Relaxed surfaces of ScTiCo2Si2 (Pmn21)

Miller indices refer to the conventional cell with roughly a = 3.9 Å, b = 6.3 Å, c = 6.8 Å. A slab's termination, or an adsorbate's site, needn't be the most stable one. Unless it was free, the lattice is the bulk crystal's, which may come from another functional.

A (011) slab (8 Co, 4 Sc, 8 Si and 4 Ti atoms), relaxed in RPBE with the first 12 atoms held:
24
Lattice="3.8717 0 0 0 9.3814 0 0 0 22.6164" pbc="T T F"
Co 0 8.838 9.396
Si 1.936 4.677 9.518
Co 0 3.48 10.018
Ti 1.936 1.592 10.387
Ti 0 6.327 10.436
Si 1.936 8.189 10.498
Si 0 2.345 12.118
Sc 1.936 4.282 12.221
Sc 0 8.998 12.249
Co 1.936 7.106 12.658
Si 0 5.946 13.196
Co 1.936 1.731 13.262
Sc 1.936 9.363 7.545
Sc 0 4.516 7.554
Si 0 7.337 7.58
Co 1.936 2.791 8.269
Si 0 1.687 8.46
Co 1.936 6.872 8.633
Co 0 3.727 14.093
Si 1.936 8.871 14.404
Co 0 7.743 14.518
Ti 0 1.264 14.857
Ti 1.936 6.062 14.932
Si 1.936 3.216 15.142

A (011) slab (8 Co, 4 Sc, 8 Si and 4 Ti atoms), relaxed in RPBE with the first 12 atoms held:
24
Lattice="3.8717 0 0 0 9.3814 0 0 0 22.6164" pbc="T T F"
Sc 0 4.516 6.304
Si 0 7.337 6.33
Sc 1.936 9.363 6.295
Co 1.936 2.791 7.019
Si 0 1.687 7.21
Co 1.936 6.872 7.383
Co 0 8.838 8.146
Si 1.936 4.677 8.268
Co 0 3.48 8.768
Ti 1.936 1.592 9.137
Ti 0 6.327 9.186
Si 1.936 8.189 9.248
Si 0 2.348 10.877
Sc 1.936 4.282 10.937
Sc 0 9.002 11.009
Co 1.936 7.099 11.388
Si 0 5.935 11.88
Co 1.936 1.751 12.118
Co 0 3.729 12.833
Co 0 7.724 13.244
Si 1.936 8.852 13.161
Ti 0 1.269 13.608
Ti 1.936 6.053 13.647
Si 1.936 3.282 13.915

A (011) slab with N added as an adsorbate (16 Co, 1 N, 8 Sc, 16 Si and 8 Ti atoms), relaxed in RPBE with the first 24 atoms held:
49
Lattice="7.7435 0 0 0 9.3814 0 0 0 22.6164" pbc="T T F"
Sc 0 4.516 6.304
Sc 3.872 4.516 6.304
Si 0 7.337 6.33
Si 3.872 7.337 6.33
Sc 1.936 9.363 6.295
Sc 5.808 9.363 6.295
Co 1.936 2.791 7.019
Co 5.808 2.791 7.019
Si 0 1.687 7.21
Si 3.872 1.687 7.21
Co 1.936 6.872 7.383
Co 5.808 6.872 7.383
Co 0 8.838 8.146
Co 3.872 8.838 8.146
Si 1.936 4.677 8.268
Si 5.808 4.677 8.268
Co 0 3.48 8.768
Co 3.872 3.48 8.768
Ti 1.936 1.592 9.137
Ti 5.808 1.592 9.137
Ti 0 6.327 9.186
Ti 3.872 6.327 9.186
Si 1.936 8.189 9.248
Si 5.808 8.189 9.248
Si 0 2.374 10.865
Si 3.872 2.351 10.861
Sc 1.958 4.306 10.957
Sc 5.786 4.306 10.957
Sc 0 9.022 10.972
Sc 3.872 9 11.008
Co 1.953 7.111 11.403
Co 5.791 7.111 11.403
Si 0 6.005 11.736
Co 1.935 1.74 12.057
Co 5.808 1.74 12.058
Si 3.872 5.948 12.137
Co 0 3.741 12.845
Co 3.872 3.683 12.844
Si 1.938 8.886 13.045
Si 5.806 8.886 13.045
Co 0 7.814 13.274
Co 3.872 7.863 13.279
Ti 0 1.275 13.559
Ti 3.872 1.26 13.624
Ti 1.569 5.819 13.817
Ti 6.175 5.819 13.817
Si 1.943 3.156 13.929
Si 5.8 3.157 13.929
N 0 6.427 14.647

A (011) slab with N added as an adsorbate (16 Co, 1 N, 8 Sc, 16 Si and 8 Ti atoms), relaxed in RPBE with the first 24 atoms held:
49
Lattice="7.7435 0 0 0 9.3814 0 0 0 22.6164" pbc="T T F"
Sc 0 4.516 6.304
Sc 3.872 4.516 6.304
Si 0 7.337 6.33
Si 3.872 7.337 6.33
Sc 1.936 9.363 6.295
Sc 5.808 9.363 6.295
Co 1.936 2.791 7.019
Co 5.808 2.791 7.019
Si 0 1.687 7.21
Si 3.872 1.687 7.21
Co 1.936 6.872 7.383
Co 5.808 6.872 7.383
Co 0 8.838 8.146
Co 3.872 8.838 8.146
Si 1.936 4.677 8.268
Si 5.808 4.677 8.268
Co 0 3.48 8.768
Co 3.872 3.48 8.768
Ti 1.936 1.592 9.137
Ti 5.808 1.592 9.137
Ti 0 6.327 9.186
Ti 3.872 6.327 9.186
Si 1.936 8.189 9.248
Si 5.808 8.189 9.248
Si 0 2.299 10.797
Si 3.872 2.42 10.842
Sc 1.859 4.312 11.004
Sc 5.885 4.312 11.004
Sc 0 9.011 10.988
Sc 3.872 9.026 10.98
Co 1.946 7.15 11.407
Co 5.798 7.15 11.407
Si 0 6.072 11.823
Si 3.872 5.989 11.921
Co 1.961 1.67 11.955
Co 5.783 1.67 11.955
Co 3.872 3.805 12.805
Si 1.931 8.933 13.099
Si 5.812 8.933 13.099
Co 3.872 7.849 13.246
Co 0 7.859 13.313
Ti 0 1.531 13.391
Ti 3.872 1.361 13.513
Co 0 4.421 13.597
Si 1.918 3.297 13.764
Si 5.825 3.297 13.764
Ti 1.939 6.081 13.765
Ti 5.804 6.081 13.765
N 0 6.194 14.265

A (011) slab (16 Co, 8 Sc, 16 Si and 8 Ti atoms), relaxed in RPBE with the first 24 atoms held:
48
Lattice="7.7435 0 0 0 9.3814 0 0 0 22.6164" pbc="T T F"
Sc 0 4.516 6.304
Sc 3.872 4.516 6.304
Si 0 7.337 6.33
Si 3.872 7.337 6.33
Sc 1.936 9.363 6.295
Sc 5.808 9.363 6.295
Co 1.936 2.791 7.019
Co 5.808 2.791 7.019
Si 0 1.687 7.21
Si 3.872 1.687 7.21
Co 1.936 6.872 7.383
Co 5.808 6.872 7.383
Co 0 8.838 8.146
Co 3.872 8.838 8.146
Si 1.936 4.677 8.268
Si 5.808 4.677 8.268
Co 0 3.48 8.768
Co 3.872 3.48 8.768
Ti 1.936 1.592 9.137
Ti 5.808 1.592 9.137
Ti 0 6.327 9.186
Ti 3.872 6.327 9.186
Si 1.936 8.189 9.248
Si 5.808 8.189 9.248
Si 0 2.349 10.877
Si 3.872 2.348 10.875
Sc 1.936 4.281 10.939
Sc 5.808 4.282 10.939
Sc 0 9.004 11.006
Sc 3.872 9.004 11.007
Co 1.936 7.099 11.386
Co 5.808 7.099 11.386
Si 0 5.934 11.878
Si 3.872 5.933 11.88
Co 1.935 1.745 12.108
Co 5.808 1.745 12.108
Co 0 3.733 12.84
Co 3.872 3.727 12.835
Co 0 7.722 13.242
Co 3.872 7.724 13.237
Si 1.937 8.853 13.155
Si 5.807 8.853 13.155
Ti 0 1.271 13.607
Ti 3.872 1.273 13.612
Ti 1.936 6.054 13.647
Ti 5.808 6.054 13.647
Si 1.936 3.27 13.914
Si 5.807 3.27 13.914

A (011) slab (12 Co, 6 Sc, 12 Si and 6 Ti atoms, net moment 1.2 μB), relaxed in r2SCAN with the first 12 atoms held:
36
Lattice="3.8951 0 0 0 9.2246 0 0 0 27.0491" pbc="T T F"
Si 0 2.449 12.049
Sc 0 8.936 12.107
Sc 1.948 4.381 12.169
Co 1.948 7.106 12.548
Co 1.948 1.849 13.117
Si 0 6.02 13.085
Co 0 3.8 13.959
Si 1.948 8.907 14.042
Co 0 7.796 14.559
Ti 0 1.324 14.871
Ti 1.948 6.007 14.948
Si 1.948 3.181 15
Sc 0 4.437 7.506
Sc 1.948 0.055 7.559
Si 0 7.229 7.553
Co 1.948 2.767 8.293
Si 0 1.728 8.476
Co 1.948 6.804 8.568
Co 0 8.739 9.31
Si 1.948 4.671 9.426
Co 0 3.55 9.984
Ti 0 6.257 10.286
Ti 1.948 1.716 10.404
Si 1.948 8.144 10.4
Sc 0 3.944 16.735
Si 0 6.697 16.653
Sc 1.948 8.622 16.733
Co 1.948 2.126 17.14
Si 0 1.045 17.639
Co 1.948 6.083 17.752
Co 0 8.097 18.559
Si 1.948 3.919 18.779
Co 0 2.778 19.103
Ti 0 5.671 19.31
Ti 1.948 1.044 19.36
Si 1.948 7.585 19.569

A (021) slab (16 Co, 8 Sc, 16 Si and 8 Ti atoms, net moment 0.7 μB), relaxed in r2SCAN with the first 19 atoms held:
48
Lattice="3.8951 0 0 0 14.9171 0 0 0 27.3977" pbc="T T F"
Si 1.948 0.095 11.416
Sc 1.948 10.884 11.936
Co 1.948 8.183 12.057
Ti 1.948 2.799 12.237
Si 1.948 5.837 12.27
Co 0 4.621 12.419
Co 1.948 13.36 13.138
Sc 0 0.319 13.281
Si 0 12.161 13.313
Co 0 9.779 13.46
Ti 0 7.142 13.564
Si 0 2.941 14.07
Si 1.948 8.87 14.26
Sc 1.948 4.742 14.78
Co 1.948 2.041 14.901
Ti 1.948 11.574 15.081
Si 1.948 14.612 15.113
Co 0 13.396 15.262
Co 1.948 7.218 15.981
Si 0 9.545 7.59
Sc 0 12.407 7.577
Co 1.948 10.537 7.808
Si 0 0.116 8.423
Sc 1.948 2.047 9.04
Co 1.948 14.29 9.249
Ti 1.948 8.983 9.488
Si 1.948 12.008 9.458
Co 0 10.782 9.655
Sc 0 6.291 10.288
Si 0 3.378 10.417
Co 0 1.014 10.558
Co 1.948 4.43 10.551
Ti 0 13.263 10.743
Si 0 9.018 11.239
Si 0 6.025 16.13
Sc 0 9.081 16.144
Ti 0 1.094 16.273
Co 0 3.65 16.348
Si 0 11.745 16.858
Si 1.948 2.811 17.14
Co 1.948 10.793 17.695
Ti 1.948 5.477 17.755
Sc 1.948 13.556 17.77
Co 0 7.221 18.04
Si 1.948 8.42 18.061
Co 0 12.124 19.03
Ti 0 9.873 19.144
Si 1.948 11.68 19.937

A (112) slab (20 Co, 10 Sc, 20 Si and 10 Ti atoms, net moment 4 μB), relaxed in r2SCAN with the first 22 atoms held:
60
Lattice="7.3794 0 0 -3.2674 9.4651 0 0 0 25.6782" pbc="T T F"
Sc 0.339 4.036 10.819
Sc -1.367 8.8 10.787
Si 3.467 7.888 10.89
Si 4.118 0.929 11.067
Co 2.147 6.028 11.131
Co -0.532 6.203 12.181
Si 0.828 1.806 12.271
Si 5.501 4.352 12.407
Ti 3.009 3.373 12.492
Ti 1.287 8.144 12.452
Co 4.204 9.157 12.771
Co 2.771 0.746 12.923
Sc 5.662 1.724 13.185
Sc 3.957 6.487 13.153
Si 1.411 5.575 13.256
Si -1.205 8.082 13.432
Co 0.091 3.715 13.497
Co 4.792 3.891 14.547
Si 2.884 8.958 14.636
Si 3.445 2.039 14.773
Ti -0.769 5.832 14.818
Ti 0.953 1.06 14.857
Co 6.82 1.308 7.74
Si 5.02 6.559 7.669
Si 2.167 8.97 7.677
Ti 1.211 3.341 8.006
Ti -0.256 8.039 7.964
Co 4.343 4.492 8.22
Co -0.506 5.384 8.265
Sc 3.969 1.691 8.374
Sc 2.344 6.305 8.359
Si 1.494 0.725 8.48
Si 6.145 3.274 8.679
Co 4.172 8.375 8.705
Si 2.87 4.122 9.903
Co 1.508 8.487 9.862
Ti 6.639 1.022 10.067
Si 0.186 6.642 10.067
Ti 5.013 5.69 10.198
Co 2.162 2.012 10.421
Co 4.813 3.049 10.576
Co 2.142 6.856 15.131
Co -2.553 7.905 15.271
Sc 1.918 4.194 15.488
Si -0.624 3.248 15.635
Sc 0.317 8.87 15.551
Co 5.425 1.412 15.807
Si 4.15 5.793 15.796
Co 2.75 1.576 16.97
Ti 4.534 3.485 17.076
Si 0.854 6.634 17.064
Ti 2.985 8.253 17.121
Si -1.929 9.155 17.179
Co 0.173 4.521 17.435
Co 2.771 5.531 17.54
Si 4.764 0.926 17.943
Sc -1.727 6.466 17.943
Sc -0.09 1.918 17.969
Co 0.141 8.592 18.018
Si 2.124 3.464 18.112

A (012) slab (16 Co, 8 Sc, 16 Si and 8 Ti atoms, net moment 0.4 μB), relaxed in r2SCAN with the first 19 atoms held:
48
Lattice="3.8951 0 0 0 14.2458 0 0 0 27.4211" pbc="T T F"
Si 0 1.22 11.458
Ti 0 9.796 11.515
Co 0 7.091 12.108
Sc 0 12.893 12.397
Co 1.948 0.996 12.663
Co 0 3.115 12.83
Ti 1.948 5.523 13.053
Co 1.948 11.304 13.406
Sc 1.948 8.601 13.926
Si 1.948 2.866 14.016
Si 1.948 13.49 14.238
Si 0 10.449 14.264
Si 0 6.735 14.436
Ti 0 1.065 14.493
Co 0 12.606 15.085
Sc 0 4.162 15.375
Co 1.948 6.511 15.641
Co 0 8.63 15.808
Ti 1.948 11.038 16.031
Co 1.948 0.372 7.84
Sc 1.948 11.757 7.988
Si 1.948 2.568 8.314
Si 0 13.658 8.386
Si 0 9.901 8.615
Ti 0 4.177 8.833
Co 0 1.658 9.106
Sc 0 7.323 9.394
Co 1.948 9.742 9.752
Co 0 11.86 9.839
Ti 1.948 14.213 10.123
Co 1.948 5.762 10.431
Sc 1.948 3.098 10.972
Si 1.948 11.597 11.051
Si 1.948 7.942 11.223
Si 0 4.944 11.332
Co 1.948 2.546 16.362
Sc 1.948 14.11 16.819
Si 1.948 8.427 17.039
Si 0 1.667 17.219
Ti 0 6.523 17.281
Si 1.948 4.775 17.384
Si 0 12.276 17.375
Co 0 3.787 17.876
Sc 0 9.802 18.325
Co 1.948 12.162 18.453
Co 0 14.13 18.739
Ti 1.948 2.41 18.793
Si 1.948 14.123 19.71
